Relaxed structures: amorphous SiO2/HfO2 with an oxide layer of 75% Ag and 25% Ge

Each slab has the added oxide between SiO2 below and HfO2 above. Learned potentials melted, quenched and relaxed it. DFT then relaxed only its middle, for up to 12 steps.

A slab (Ag6Ge2Hf24O103Si24), relaxed in r2SCAN:
159
Lattice="10.5 0 0 0 10.5 0 0 0 29" pbc="T T F"
O 3.55 8.438 5.4
O 6.117 7.909 5.461
O 8.722 7.001 5.632
O 0.806 8.001 5.594
O 2.307 5.9 5.841
Si 2.321 7.546 6.022
O 5.354 0.035 6.059
O 6.654 5.325 6.102
Si 4.986 8.916 6.086
Si 7.18 6.887 6.192
O 6.625 2.439 6.463
Si 10.06 7.42 6.498
O 7.717 10.283 6.928
Si 6.469 0.862 6.984
O 0.992 3.598 7.035
Si 6.401 3.985 7.044
Si 1.484 5.181 7.089
O 0.138 6.085 7.259
O 9.618 8.591 7.55
O 4.889 4.062 7.614
O 2.421 7.739 7.636
O 7.299 7.582 7.677
O 4.834 8.659 7.692
Si 8.091 9.01 7.915
O 7.447 4.266 8.244
O 2.571 5.163 8.315
Si 1.266 2.675 8.37
O 0.709 1.144 8.482
Si 3.432 8.661 8.487
O 2.777 10.134 8.479
O 6.251 1.048 8.608
O 2.889 2.609 8.561
Si 3.678 4.028 8.681
Si 1.496 0.032 9.37
O 7.798 9.472 9.408
O 0.484 3.461 9.556
Si 7.382 4.943 9.711
O 0.637 9.197 9.775
Si 6.987 0.292 9.891
O 8.726 5.8 9.996
O 3.619 8.294 10.015
O 6.084 5.893 10.054
O 4.129 4.305 10.206
O 1.92 0.657 10.798
O 8.105 1.033 10.801
O 7.354 3.745 10.835
O 5.803 10.328 10.847
Si 4.885 5.431 11.103
Si 0.521 3.467 11.17
Si 0.341 8.744 11.319
Si 9.362 5.945 11.487
O 2.021 3.122 11.642
O 9.86 7.483 11.602
Si 3.376 8.081 11.595
O 0.118 4.942 11.67
O 3.9 6.56 11.704
O 10.067 2.307 11.791
Si 9.248 0.926 11.955
O 4.059 1.386 12.008
Si 2.471 1.616 11.995
O 1.794 8.312 11.967
O 10.123 10.053 11.964
Si 5.013 0.109 12.21
Si 7.118 4.23 12.384
O 5.625 4.849 12.425
O 4.185 9.22 12.456
O 8.233 5.439 12.584
O 6.007 0.509 13.425
O 8.589 0.888 13.443
O 1.784 1.167 13.417
O 7.153 3.016 13.43
Si 7.18 1.491 14.032
O 3.301 3.373 14.092
O 4.061 7.136 14.44
Ag 1.759 9.727 14.409
Ge 2.306 2.24 14.872
Ag 6.036 7.554 14.908
Ag 4.845 3.588 15.535
Ag 4.609 9.782 15.513
Ag 9.887 0.321 15.559
O 7.186 1.45 15.604
Ge 2.894 6.714 15.587
Ag 9.91 8.108 15.612
O 7.783 8.302 15.74
O 3.23 1.06 15.824
O 2.077 5.204 15.783
O 1.711 8.058 15.78
O 0.971 2.204 16.04
O 5.868 3.301 17.419
O 3.372 6.755 17.419
O 6.062 6.563 17.539
O 0.781 10.048 17.487
O 6.036 10.079 17.468
O 8.567 10.259 17.549
Hf 2.13 1.19 17.642
O 8.414 3.149 17.61
O 8.562 6.467 17.627
Hf 7.18 1.361 17.67
O 2.99 3.136 17.72
Hf 7.292 8.355 17.688
O 3.305 9.959 17.72
Hf 2.024 4.956 17.806
O 0.844 6.667 17.795
Hf 7.18 4.884 18.006
Hf 1.897 8.406 18.006
O 0.466 1.54 18.927
O 0.426 4.566 18.934
Hf 4.539 3.127 19.078
Hf 9.845 6.62 19.116
Hf 4.686 6.668 19.105
Hf 4.713 10.11 19.123
Hf 9.866 10.183 19.073
O 5.744 1.44 19.162
Hf 9.67 3.045 19.156
O 5.783 8.369 19.299
O 5.749 4.856 19.435
O 8.491 8.377 19.439
O 0.47 8.462 19.444
O 3.237 1.336 19.52
O 3.22 5.015 19.49
O 8.426 1.333 19.563
O 8.456 4.872 19.624
O 3.231 8.254 19.593
O 4.361 3.126 21.229
O 9.61 3.124 21.227
O 4.362 6.615 21.227
O 9.61 6.62 21.227
O 4.364 10.116 21.223
O 9.616 10.118 21.227
O 1.831 3.119 21.418
O 7.081 3.12 21.421
O 1.832 6.618 21.418
O 7.082 6.618 21.424
O 1.836 10.119 21.425
O 7.087 10.117 21.416
Hf 2.948 1.37 21.708
Hf 8.199 1.37 21.703
Hf 2.951 4.87 21.71
Hf 8.2 4.87 21.71
Hf 2.951 8.367 21.705
Hf 8.202 8.368 21.709
Hf 0.362 3.119 22.812
Hf 5.613 3.119 22.814
Hf 0.364 6.618 22.813
Hf 5.613 6.617 22.815
Hf 0.363 10.118 22.814
Hf 5.616 10.116 22.807
O 1.507 1.37 23.237
O 4.316 1.371 23.179
O 6.758 1.366 23.229
O 9.564 1.372 23.18
O 1.511 4.866 23.235
O 4.317 4.876 23.188
O 6.761 4.865 23.239
O 9.568 4.876 23.185
O 1.513 8.366 23.235
O 4.32 8.369 23.178
O 6.763 8.37 23.236
O 9.57 8.371 23.184

A slab (Ag6Ge2Hf24O103Si24), relaxed in r2SCAN:
159
Lattice="10.5 0 0 0 10.5 0 0 0 29" pbc="T T F"
O 10.174 3.996 5.376
O 0.719 6.55 5.444
O 10.313 9.225 5.537
O 7.575 3.194 5.678
O 9.475 1.37 5.767
O 2.319 4.42 5.755
O 6.128 1.006 5.854
O 4.923 3.544 6.029
Si 0.816 5 6.008
Si 9.132 2.937 6.085
Si 0.765 8.012 6.147
O 2.261 8.677 6.208
O 4.152 6.164 6.297
Si 10.264 0.127 6.421
Si 6.217 2.586 6.355
O 5.412 8.695 6.431
Si 3.755 4.588 6.527
O 3.888 0.28 6.607
O 1.303 0.606 6.637
Si 5.433 10.312 6.748
Si 2.505 10.096 7.01
Si 4.936 7.294 7.173
O 0.504 5.069 7.606
O 6.242 6.45 7.62
O 9.269 3.171 7.689
O 0.287 7.834 7.692
O 9.679 10.195 7.884
O 6.409 2.52 7.98
O 8.171 8.088 8.041
O 3.454 4.271 8.091
O 6.099 10.469 8.231
Si 9.619 8.668 8.442
Si 9.75 4.507 8.474
O 4.032 7.667 8.477
O 8.523 5.543 8.6
Si 7.463 6.754 8.613
O 2.544 9.824 8.602
Si 6.594 1.3 9.041
O 2.17 6.565 9.193
Si 2.662 8.186 9.249
Si 3.17 5.265 9.39
O 8.034 0.908 9.637
O 10.18 3.997 9.948
O 9.675 9.129 10.002
O 4.607 5.598 10.107
O 6.897 6.953 10.1
O 5.623 1.608 10.279
Si 9.245 0.192 10.443
O 10.44 1.307 10.437
O 2.373 4.331 10.4
O 2.092 8.488 10.741
Si 5.62 6.482 11.013
Si 10.275 2.81 11.073
O 3.189 1.965 11.201
Si 4.627 1.298 11.504
O 4.886 7.803 11.54
Si 2.587 3.393 11.665
O 4.424 10.242 11.767
O 8.965 2.822 11.996
O 8.768 10.431 11.971
O 1.03 3.116 12.106
Ag 7.57 4.247 12.208
O 6.217 5.747 12.321
Si 1.641 8.054 12.272
Ag 9.835 5.599 12.54
O 1.273 6.519 12.62
O 3.636 4.061 12.713
O 0.309 8.91 12.723
Si 4.454 8.898 12.66
O 5.248 1.998 12.828
O 2.97 8.432 13.138
Si 9.511 9.757 13.235
Ag 7.488 7.204 13.31
Si 4.545 3.151 13.754
O 5.515 9.033 13.874
O 8.348 9.033 14.118
O 10.187 0.402 14.201
Ag 9.757 2.801 14.181
O 5.846 3.818 14.499
O 2.48 10.487 14.669
O 3.432 2.665 14.781
Ag 0.923 6.368 14.843
O 7.611 1.456 15.12
Hf 6.662 10.113 15.166
Ge 0.908 10.166 15.267
O 5.163 0.734 15.587
Ge 7.05 3.048 15.591
O 8.472 4.152 15.591
O 0.334 8.603 15.777
Hf 3.37 1.138 16.054
O 1.026 0.786 16.645
O 6.401 9.212 16.944
O 0.365 6.057 17.035
O 6.118 3.209 17.099
O 4.531 6.333 17.214
O 3.433 9.79 17.334
O 3.33 2.805 17.405
Hf 9.484 4.583 17.396
O 8.342 6.411 17.382
Hf 9.892 7.972 17.499
O 8.98 9.927 17.5
O 8.539 2.628 17.575
Hf 4.576 4.441 17.805
Hf 4.695 8.238 17.773
Hf 9.989 1.253 17.946
O 0.474 3.247 18.016
O 0.85 8.555 18.611
O 6.251 0.917 18.861
Hf 7.418 9.794 18.897
Hf 7.146 2.638 19.008
Ag 1.625 6.187 18.96
Hf 2.286 9.868 19.044
Hf 2.181 2.672 19.059
O 6.103 4.626 19.125
Hf 7.332 6.331 19.105
O 6.183 8.032 19.132
O 0.913 0.975 19.282
O 8.741 4.674 19.343
O 3.365 4.413 19.413
O 8.732 8.008 19.403
O 3.555 8.251 19.436
O 8.672 1.047 19.535
O 3.409 1.094 19.52
O 2.299 2.82 21.124
O 7.55 2.822 21.128
O 2.291 6.306 21.127
O 7.541 6.306 21.128
O 2.298 9.81 21.125
O 7.55 9.81 21.127
O 4.824 2.815 21.321
O 10.074 2.812 21.318
O 4.817 6.314 21.328
O 10.067 6.308 21.323
O 4.82 9.811 21.322
O 10.074 9.807 21.315
Hf 3.709 1.065 21.61
Hf 8.96 1.059 21.608
Hf 3.703 4.563 21.613
Hf 8.95 4.559 21.614
Hf 3.704 8.062 21.614
Hf 8.955 8.058 21.611
Hf 1.041 2.811 22.706
Hf 6.292 2.814 22.711
Hf 1.036 6.307 22.71
Hf 6.287 6.312 22.714
Hf 1.04 9.807 22.706
Hf 6.29 9.811 22.708
O 2.332 1.063 23.075
O 5.143 1.063 23.136
O 7.583 1.064 23.075
O 10.393 1.057 23.133
O 2.327 4.561 23.084
O 5.136 4.563 23.142
O 7.577 4.563 23.089
O 10.386 4.558 23.14
O 2.328 8.059 23.081
O 5.139 8.066 23.144
O 7.58 8.06 23.079
O 10.389 8.06 23.139

A slab (Ag6Ge2Hf24O103Si24), relaxed in r2SCAN:
159
Lattice="10.5 0 0 0 10.5 0 0 0 29" pbc="T T F"
O 3.506 0.895 5.355
O 6.03 0.002 5.482
O 0.724 1.404 5.505
O 8.492 1.073 5.583
O 3.828 8.836 5.794
Si 4.524 10.298 6.018
Si 2.151 1.126 6.238
Si 7.138 0.727 6.428
Si 9.848 1.529 6.362
O 7.426 4.479 6.411
O 1.508 7.546 6.355
O 4.62 3.964 6.467
O 1.972 4.996 6.564
O 9.909 5.659 6.645
O 9.697 3.078 6.769
Si 2.565 8.672 6.838
O 6.497 2.115 6.998
Si 0.924 6.165 7.029
O 1.912 10.171 6.96
O 2.488 2.455 7.134
Si 6.124 3.7 7.07
Si 3.104 3.962 7.134
Si 8.919 4.444 7.117
O 7.571 10.186 7.611
O 4.598 0.019 7.656
O 9.974 0.565 7.675
O 3.237 8.404 8.312
Si 8.942 10.105 8.493
O 6.092 4.233 8.613
O 3.309 4.565 8.599
O 0.801 6.593 8.598
O 8.658 4.427 8.735
O 9.435 8.549 8.728
Si 4.135 9.627 8.941
Si 4.66 4.239 9.514
Si 10.301 7.423 9.531
O 5.419 9.079 9.791
O 8.751 0.332 9.913
O 3.159 10.448 9.932
O 4.432 2.756 10
Ag 2.048 2.672 10.082
O 0.386 3.943 10.159
Si 9.497 4.612 10.154
O 9.406 6.297 10.305
O 0.69 8.289 10.534
Ag 5.913 1.593 10.791
O 4.696 5.347 10.759
Ag 7.063 6.034 10.85
Si 5.773 9.118 11.405
Si 8.481 0.219 11.491
O 8.574 4.152 11.501
O 6.902 10.326 11.648
Si 3.083 10.46 11.563
O 3.226 1.515 11.934
O 6.393 7.802 12.008
Si 0.468 8.971 11.968
O 1.582 10.123 12.029
O 9.476 9.634 12.132
O 4.401 9.669 12.068
O 8.637 1.637 12.188
Si 4.309 5.318 12.385
O 3.213 4.117 12.582
Si 8.724 3.134 12.787
O 0.51 7.796 13.017
Si 3.373 2.593 13.102
O 3.822 6.682 13.05
O 5.664 4.856 13.165
Ag 7.954 7.335 13.433
O 10.155 3.273 13.542
O 4.891 2.392 13.656
O 7.495 3.274 13.874
O 2.879 8.957 14.037
O 2.16 2.203 14.103
Si 5.905 3.589 14.171
Si 3.361 7.509 14.429
Si 0.63 2.533 14.624
Ge 0.513 7.365 14.7
O 9.473 6.6 14.804
O 10.43 1.064 14.869
O 2.049 6.597 14.973
Ag 2.909 0.093 15.377
O 4.506 7.618 15.601
O 5.417 3.852 15.671
O 0.664 8.87 15.717
O 0.92 3.416 15.902
Ge 10.007 10.228 15.885
O 8.405 9.648 16
Ag 7.87 6.009 16.082
Hf 4.612 8.448 17.414
O 6.514 7.508 17.454
O 2.742 7.438 17.609
O 3.024 10.004 17.639
O 0.002 10.48 17.557
O 6.6 2.408 17.746
Hf 4.939 3.752 17.659
O 2.966 4.529 17.728
O 6.633 4.949 17.735
O 6.159 9.987 17.739
O 9.772 2.463 17.766
O 9.829 5.001 17.8
O 9.873 7.885 17.833
Hf 0.983 3.732 17.856
Hf 7.96 8.835 17.86
Hf 1.232 8.732 18.051
Hf 8.186 3.56 18.3
O 4.387 2.077 18.689
O 1.4 2.1 19.031
Hf 6.345 0.921 19.141
Hf 9.98 1.073 19.229
Hf 2.911 6.093 19.164
O 4.652 7.361 19.179
Hf 2.99 0.773 19.252
Hf 6.415 6.303 19.25
Hf 9.874 6.388 19.28
O 8.244 10.186 19.407
O 1.2 7.355 19.54
O 8.076 7.455 19.489
O 4.774 4.833 19.59
O 8.194 2.14 19.7
O 1.166 4.866 19.655
O 1.189 10.079 19.696
O 8.182 4.931 19.784
O 4.695 10.259 19.809
O 6.438 6.038 21.347
O 2.942 0.787 21.359
O 6.445 0.788 21.361
O 9.947 0.789 21.355
O 2.933 6.039 21.351
O 9.948 6.038 21.351
O 6.449 3.513 21.549
O 6.442 8.762 21.544
O 9.941 8.763 21.547
O 2.945 3.511 21.552
O 9.947 3.512 21.554
O 2.941 8.763 21.552
Hf 1.195 4.629 21.84
Hf 4.695 4.628 21.833
Hf 8.198 4.627 21.836
Hf 1.191 9.88 21.84
Hf 4.692 9.88 21.843
Hf 8.193 9.88 21.839
Hf 2.946 2.042 22.942
Hf 6.448 2.045 22.942
Hf 9.947 2.041 22.943
Hf 2.938 7.29 22.937
Hf 6.44 7.292 22.932
Hf 9.941 7.294 22.936
O 1.194 0.749 23.314
O 4.695 0.75 23.316
O 8.2 0.749 23.313
O 1.192 6 23.313
O 4.688 5.999 23.302
O 8.191 6.001 23.303
O 1.198 3.191 23.37
O 4.699 3.192 23.362
O 8.196 3.192 23.369
O 1.187 8.442 23.366
O 4.693 8.439 23.364
O 8.188 8.442 23.363

A slab (Ag6Ge2Hf24O103Si24), relaxed in r2SCAN:
159
Lattice="10.5 0 0 0 10.5 0 0 0 29" pbc="T T F"
O 4.682 3.587 5.435
O 3.889 1.062 5.519
O 7.399 4.626 5.547
O 5.248 6.187 5.513
O 4.439 8.883 5.609
O 2.062 2.992 5.872
Si 5.783 4.693 5.931
O 0.279 1.008 5.952
O 9.86 3.636 6.123
Si 3.622 2.554 6.158
O 8.658 9.953 6.208
O 9.553 6.292 6.281
Si 5.192 7.603 6.307
Si 4.602 10.347 6.317
Si 0.587 2.57 6.444
Si 8.778 4.847 6.448
O 6.201 0.14 6.484
O 6.732 8.081 6.585
O 0.325 8.695 6.719
Si 10.162 10.208 6.749
Si 7.301 9.563 6.987
Si 10.303 7.266 7.373
O 5.727 4.439 7.523
O 4.367 7.405 7.678
O 3.867 2.398 7.778
O 4.069 10.345 7.862
O 8.222 4.952 7.994
O 1.017 6.368 7.989
O 0.714 2.523 8.06
O 10.142 0.188 8.303
O 9.318 7.638 8.617
O 7.586 9.566 8.589
Si 6.739 4.906 8.681
Si 4.22 1.172 8.804
Si 10.347 1.604 9.071
Si 4.479 6.776 9.151
O 3.241 5.701 9.286
O 5.994 6.202 9.295
O 8.924 2.306 9.427
O 5.674 1.301 9.527
Si 1.678 6.153 9.459
Si 8.538 8.663 9.597
O 6.779 3.835 9.854
O 3.167 1.06 10.003
O 1.714 7.638 10.16
O 0.635 1.418 10.433
O 0.891 5.037 10.365
O 4.286 7.798 10.394
Si 8.065 3.147 10.511
O 9.583 9.462 10.585
O 7.637 7.855 10.697
Si 6.117 1.059 11.077
O 8.917 4.355 11.172
Si 2.904 8.056 11.221
O 6.651 10.092 11.283
O 7.324 2.082 11.521
Si 3.31 0.665 11.569
Si 10.472 4.606 11.647
O 3.004 9.588 11.718
O 4.793 1.182 12.03
Si 0.696 1.643 12.027
Si 7.111 8.72 11.992
Si 9.856 9.461 12.208
O 0.225 3.149 12.331
O 2.243 1.471 12.458
O 2.602 7.063 12.48
O 10.275 0.473 12.666
O 0 5.855 12.687
O 0.451 8.39 12.682
O 5.961 8.078 12.869
O 8.428 9.104 12.903
Ag 4.111 4.103 13.219
Ag 6.267 6.066 13.18
Si 1.129 6.996 13.227
O 2.108 4.45 13.71
O 6.278 4.102 13.857
Ag 7.507 2.327 14.04
Ag 9.05 5.657 14.662
O 1.272 6.79 14.798
Ag 5.513 8.962 14.915
O 8.177 0.75 15.277
O 10.43 8.975 15.5
Hf 1.876 4.526 15.587
O 7.719 8.354 15.654
Ge 8.868 9.657 15.684
Hf 5.875 4.526 15.806
O 3.925 3.686 15.855
O 1.071 2.835 16.329
O 7.728 5.37 16.407
O 0.053 5.433 16.585
O 5.314 6.244 16.566
Hf 0.689 7.536 16.752
O 2.74 0.742 16.921
O 2.446 8.575 16.921
O 5.75 0.639 17.025
O 2.491 5.974 16.997
O 6.229 3.059 17.079
Hf 7.624 1.51 17.244
O 5.555 8.571 17.163
Hf 4.112 2.044 17.273
Hf 7.165 7.212 17.308
O 8.945 10.334 17.377
O 9.058 2.928 17.629
Hf 3.921 7.428 17.588
O 9.262 7.47 17.675
Ge 0.299 2.469 17.857
Hf 9.443 5.243 18.34
O 3.247 3.389 18.423
Hf 2.302 10.111 18.485
O 0.637 8.903 18.56
Hf 5.665 9.978 18.727
Hf 2.252 4.982 18.813
O 0.66 1.097 18.913
O 0.496 3.85 18.909
Ag 6.032 4.107 18.93
O 7.296 8.639 18.933
O 7.631 5.998 19.012
O 3.908 8.93 19.018
Hf 9.225 9.196 18.985
O 7.356 0.928 19.126
O 4.126 0.979 19.122
O 0.546 6.289 19.127
O 3.873 6.226 19.189
O 2.254 5.045 20.8
O 5.752 5.045 20.8
O 9.248 5.047 20.803
O 2.263 10.296 20.796
O 5.764 10.295 20.801
O 9.259 10.297 20.797
O 2.256 2.325 20.99
O 5.757 2.323 20.997
O 9.256 2.327 20.994
O 2.257 7.574 20.994
O 5.759 7.574 20.996
O 9.258 7.575 20.995
Hf 0.506 1.212 21.276
Hf 4.006 1.211 21.28
Hf 7.507 1.21 21.283
Hf 0.506 6.461 21.283
Hf 4.007 6.461 21.281
Hf 7.506 6.46 21.284
Hf 2.254 3.796 22.383
Hf 5.753 3.799 22.386
Hf 9.253 3.797 22.387
Hf 2.26 9.049 22.382
Hf 5.761 9.048 22.387
Hf 9.26 9.048 22.384
O 0.509 10.344 22.749
O 0.506 2.65 22.807
O 4.001 2.653 22.806
O 7.505 2.65 22.811
O 0.499 5.093 22.757
O 4.002 5.096 22.758
O 7.497 5.093 22.761
O 0.51 7.902 22.81
O 4.009 7.904 22.806
O 7.511 7.901 22.811
O 4.011 10.347 22.758
O 7.513 10.344 22.759

A slab (Ag6Ge2Hf24O103Si24), relaxed in r2SCAN:
159
Lattice="10.5 0 0 0 10.5 0 0 0 29" pbc="T T F"
O 6.951 3.549 5.441
O 6.337 0.711 5.511
O 4.456 2.57 5.811
O 8.089 6.135 5.766
O 9.718 8.455 5.823
Si 6.037 2.273 5.952
O 7.079 8.586 5.993
O 1.895 8.942 5.975
O 0.237 0.528 6.118
O 2.039 2.406 6.448
Si 7.242 4.876 6.413
Si 8.378 7.651 6.359
Si 0.393 9.435 6.417
Si 6.135 9.835 6.432
O 3.613 6.975 6.502
O 4.548 9.423 6.482
O 5.799 5.492 6.807
Si 3.227 8.515 6.83
O 9.952 2.892 6.939
Si 0.662 1.818 7.024
Si 3.451 2.865 7.067
O 3.433 4.455 7.349
Si 4.321 5.8 7.373
O 6.229 2.314 7.55
O 8.01 4.345 7.758
O 8.595 7.397 7.946
O 6.647 10.227 7.929
O 0.296 9.447 8.03
Si 8.977 3.139 8.222
O 2.76 8.645 8.404
O 3.767 2.085 8.484
Si 6.831 1.205 8.55
O 0.946 1.65 8.635
O 8.358 1.677 8.653
O 4.397 6.359 8.869
Si 1.286 8.733 9.091
O 0.512 7.299 9.268
Si 9.333 7.257 9.383
O 9.874 3.466 9.546
O 5.849 1.268 9.838
Si 0.758 2.696 9.899
Si 4.306 1.77 9.97
O 8.93 5.891 10.167
O 1.818 3.888 10.257
O 8.55 8.423 10.251
Si 5.063 6.122 10.365
O 1.302 9.548 10.457
O 3.357 0.65 10.635
O 6.022 4.816 10.659
O 5.947 7.466 10.824
O 4.176 3.111 10.88
O 0.897 1.653 11.132
O 3.674 5.729 11.141
Si 1.873 0.35 11.222
Si 3.031 4.229 11.295
Si 7.362 8.201 11.361
Si 8.78 5.536 11.755
Si 6.246 3.831 12.023
O 7.117 9.654 12.073
O 6.305 2.192 12.175
O 7.808 4.299 12.249
O 8.041 6.976 12.32
O 10.136 4.976 12.393
O 8.915 1.639 12.689
O 1.936 10.451 12.748
Ge 7.379 0.863 12.793
O 2.765 4.056 12.872
O 5.33 4.371 13.242
Ag 9.823 7.74 13.43
Hf 9.662 3.339 13.656
Si 3.867 4.581 14.004
Ag 5.037 7.776 14.107
Si 2.018 9.75 14.167
O 6.852 0.601 14.442
O 3.683 6.114 14.378
O 1.175 8.391 14.401
O 0.829 2.77 14.511
O 3.575 9.58 14.559
O 9.062 4.746 14.885
Ag 5.266 1.949 15.11
O 8.967 9.515 15.168
O 1.199 0.175 15.268
O 3.789 3.643 15.342
O 9.082 2.055 15.412
Ag 7.359 7.748 15.705
Ge 0.328 1.683 15.841
O 9.634 7.138 15.884
Ag 2.083 6.273 15.953
Hf 8.054 0.481 16.181
Si 9.36 5.566 16.237
Hf 0.091 8.958 16.208
Hf 3.949 9.736 16.562
O 3.702 1.125 16.733
O 5.717 8.821 16.695
O 2.237 8.742 16.907
O 0.202 5.125 17.026
O 10.006 0.494 17.103
Hf 3.07 3.087 17.202
O 8.009 5.439 17.158
O 6.71 1.388 17.34
O 1.17 2.325 17.28
O 2.651 4.95 17.867
O 7.962 9.036 17.939
O 0.218 8.589 18.198
O 4.092 9.138 18.634
O 4.344 2.819 18.66
Hf 6.092 8.699 18.781
O 9.595 3.662 19.048
Hf 0.811 5.091 18.976
Hf 2.128 8.745 18.968
Hf 5.962 1.866 19.092
Hf 8.165 5.113 19.092
Hf 0.14 1.637 19.155
O 9.591 6.478 19.346
Ag 4.298 5.276 19.366
Hf 9.211 8.682 19.445
O 1.622 0.091 19.586
O 6.926 3.506 19.636
O 1.821 6.882 19.648
O 6.92 6.999 19.585
O 9.41 0.133 19.677
O 1.534 3.295 19.664
O 6.49 10.429 19.668
O 0.275 1.694 21.266
O 5.523 1.695 21.273
O 0.275 5.195 21.268
O 5.524 5.194 21.274
O 0.275 8.694 21.268
O 5.525 8.694 21.273
O 2.802 1.689 21.468
O 8.05 1.69 21.469
O 2.802 5.19 21.467
O 8.051 5.19 21.468
O 2.803 8.69 21.465
O 8.053 8.689 21.469
Hf 1.69 3.44 21.751
Hf 6.938 3.44 21.757
Hf 1.689 6.939 21.751
Hf 6.939 6.94 21.757
Hf 1.69 10.439 21.752
Hf 6.939 10.438 21.758
Hf 4.275 1.688 22.858
Hf 9.527 1.689 22.852
Hf 4.274 5.189 22.857
Hf 9.526 5.189 22.853
Hf 4.274 8.688 22.856
Hf 9.527 8.688 22.855
O 0.322 3.441 23.223
O 5.571 3.441 23.231
O 0.323 6.942 23.225
O 5.57 6.942 23.231
O 0.322 10.443 23.225
O 5.57 10.441 23.23
O 3.129 3.44 23.279
O 8.382 3.44 23.279
O 3.129 6.939 23.278
O 8.381 6.939 23.282
O 3.13 10.439 23.28
O 8.382 10.439 23.28

A slab (Ag6Ge2Hf24O103Si24), relaxed in r2SCAN:
159
Lattice="10.5 0 0 0 10.5 0 0 0 29" pbc="T T F"
O 7.549 8.555 5.339
O 9.002 6.321 5.52
O 10.416 8.448 5.476
O 5.518 10.246 5.683
O 6.22 2.295 5.87
Si 8.935 7.883 5.88
O 3.552 1.296 5.98
O 8.865 1.651 6.063
O 2.024 6.709 6.133
O 2.268 9.375 6.092
O 0.997 1.225 6.209
O 8.237 4.099 6.33
O 0.493 4.634 6.279
Si 5.123 1.172 6.361
Si 1.264 8.144 6.379
Si 6.49 9.203 6.418
Si 9.44 5.14 6.548
Si 2.34 0.419 6.614
Si 7.66 2.62 6.582
Si 10.136 1.412 7.034
Si 1.809 5.321 6.999
O 3.163 4.462 7.301
O 5.609 8.139 7.273
O 8.773 8.165 7.488
O 7.305 10.165 7.466
O 9.89 0.076 7.912
O 0.75 8.021 7.928
O 5.156 1.197 7.998
O 9.471 5.821 8.026
O 10.246 2.674 8.062
O 2.434 0.303 8.224
O 7.465 2.416 8.186
Si 8.641 9.618 8.19
O 1.423 5.681 8.552
O 5.323 3.706 8.698
Si 4.047 4.688 8.693
O 4.529 6.225 8.704
Si 0.167 6.698 8.725
Si 5.025 7.752 8.749
Si 6.013 2.256 8.895
O 3.753 8.69 9.165
Si 2.891 9.998 9.606
Si 10.447 2.788 9.656
O 6.235 7.847 9.806
O 8.431 9.37 9.765
O 1.496 2.466 10.112
O 3.257 4.424 10.064
O 10.383 7.078 10.214
O 10.156 4.244 10.346
O 9.412 1.778 10.375
O 3.925 0.379 10.481
O 5.958 1.93 10.467
Si 7.377 8.538 10.687
O 1.696 9.658 10.668
Si 2.489 3.402 11.011
Si 4.707 1.417 11.393
O 8.189 7.444 11.555
Si 9.78 7.207 11.69
O 6.684 9.58 11.671
O 3.607 2.545 11.828
Si 9.455 1.612 11.995
Si 10.479 4.363 11.954
O 1.6 4.179 12.131
Si 1.034 9.72 12.193
O 0.114 0.561 12.275
O 0.037 8.43 12.369
O 10.013 5.806 12.495
O 8.004 1.233 12.551
O 9.777 3.081 12.655
Si 6.828 0.163 12.845
O 5.379 0.919 12.774
O 2.012 9.737 13.453
Ag 2.914 2.558 14.311
O 7.109 10.007 14.261
Ag 7.327 3.193 14.649
O 10.089 9.986 14.937
O 5.087 2.947 15.02
O 9.072 4.423 15.423
Ag 10.335 6.453 15.44
Ge 8.458 9.974 15.441
Ag 4.761 0.607 15.544
Hf 1.575 9.709 15.473
O 2.166 1.182 15.89
O 3.571 5.635 15.854
O 3.572 9.233 15.905
O 1.456 7.781 16.145
O 8.065 8.435 16.16
Ag 1.583 4.527 16.293
O 8.033 0.867 16.416
Hf 4.827 4.184 16.483
O 6.636 5.048 16.733
Hf 3.371 7.493 16.891
Ge 8.339 4.7 16.975
O 5.419 7.324 17.444
O 9.488 5.884 17.667
O 0.856 10.281 17.671
Hf 1.93 1.557 17.826
O 5.772 2.717 17.793
O 0.57 2.978 17.807
O 3.35 3.26 17.806
Hf 7.079 8.304 17.839
O 6.109 10.102 17.992
Hf 7.218 1.393 18.141
O 8.332 3.342 18.183
O 3.628 5.936 18.459
O 3.368 8.653 18.654
O 8.801 8.708 18.864
Ag 1.817 5.327 19.088
O 7.419 6.576 19.069
O 3.403 1.088 19.195
O 8.806 1.04 19.3
Hf 10.283 9.968 19.337
Hf 4.595 2.817 19.404
Hf 9.901 2.868 19.393
Hf 5.273 6.441 19.384
Hf 4.569 9.916 19.419
Hf 9.405 6.741 19.473
O 0.737 1.315 19.897
O 5.895 1.298 19.942
O 10.499 4.799 19.95
O 5.612 4.56 19.959
O 0.455 8.129 19.952
O 5.81 8.338 19.992
O 4.527 2.98 21.59
O 9.78 2.983 21.581
O 4.529 6.477 21.59
O 9.78 6.475 21.58
O 4.532 9.976 21.588
O 9.783 9.975 21.58
O 1.807 2.971 21.782
O 7.054 2.975 21.785
O 1.807 6.471 21.784
O 7.056 6.474 21.786
O 1.81 9.972 21.779
O 7.057 9.974 21.781
Hf 0.697 1.221 22.064
Hf 5.944 1.224 22.074
Hf 0.694 4.722 22.067
Hf 5.942 4.725 22.075
Hf 0.697 8.22 22.065
Hf 5.945 8.225 22.073
Hf 3.278 2.97 23.174
Hf 8.532 2.975 23.168
Hf 3.279 6.47 23.174
Hf 8.533 6.473 23.169
Hf 3.279 9.97 23.172
Hf 8.533 9.973 23.166
O 4.575 1.224 23.546
O 9.827 1.226 23.534
O 4.573 4.725 23.548
O 9.826 4.727 23.541
O 4.575 8.223 23.545
O 9.827 8.223 23.536
O 2.133 1.219 23.596
O 7.388 1.223 23.595
O 2.132 4.719 23.597
O 7.385 4.724 23.599
O 2.133 8.223 23.596
O 7.387 8.226 23.596
